Crystal record: ZnIn3PTeSe3 (P1)

ZnIn3PTeSe3 was built from ZnIn3AsTe4 (P1; itself a constructed crystal) by replacing As by P, then replacing 75% of the Te by Se in an ordered pattern.

Method
We optimised the atoms and lattice with plane-wave HSE06 in our DFT code. For comparison we relaxed it with r2SCAN (our DFT code).

Computing times, on virtual CPUs of a shared Intel Xeon server
Method | k-points | One run
HSE06 (our DFT code) | 3×2×2 | 5.7 min on 1 CPU
r2SCAN (our DFT code) | 5×4×4 | 3.9 min on 2 CPUs
One run is the wall time to compute the 9-atom cell from scratch, at fixed geometry with those k-points, plus any analysis of its bands, orbitals and charges, which differs between methods. Semilocal runs correct the energies, forces and stresses of HSE06 (our DFT code) for a coarse k-mesh, and a single run's time leaves them out.

Spin-orbit coupling is left out of the properties listed below, though the crystal holds Te. The formation energy's elemental references include orthorhombic P. The HSE06 k-mesh is coarse, which can put its gap about 0.05 eV off.

Structure
{"space_group": "P1 (No. 1)", "abc_angstrom": [5.92, 7.153, 7.264], "angles": [80.78, 66.62, 66.29], "sites": [["Zn", "1a", 0.9986, 0.9938, 0.0123], ["P", "1a", 0.0463, 0.2833, 0.0931], ["In", "1a", 0.3875, 0.394, 0.808], ["In", "1a", 0.2107, 0.1933, 0.382], ["In", "1a", 0.6134, 0.5901, 0.1904], ["Te", "1a", 0.8564, 0.0524, 0.696], ["Se", "1a", 0.2312, 0.5146, 0.4985], ["Se", "1a", 0.67, 0.8907, 0.3053], ["Se", "1a", 0.4437, 0.7094, 0.8938]]}

Properties
Method | Band gap (eV) | Formation energy (eV/atom) | Volume per atom (Å³)
HSE06 | 1.64 | −0.594 | 28.72
r2SCAN | 1.23 | −0.617 | 28.54

In HSE06 the gap is direct. Local-orbital LDA in the program CP2K disagrees on the band gap, giving 0.62 eV. PBEsol in our DFT code disagrees on the band gap, giving 0.69 eV.

Stability
At 0 K, HSE06 finds no imaginary vibration at the zone centre. Its HSE06 energy of mixing from ZnIn3PTe4 and ZnIn3PSe4 in the P1 structure is +5 meV/atom.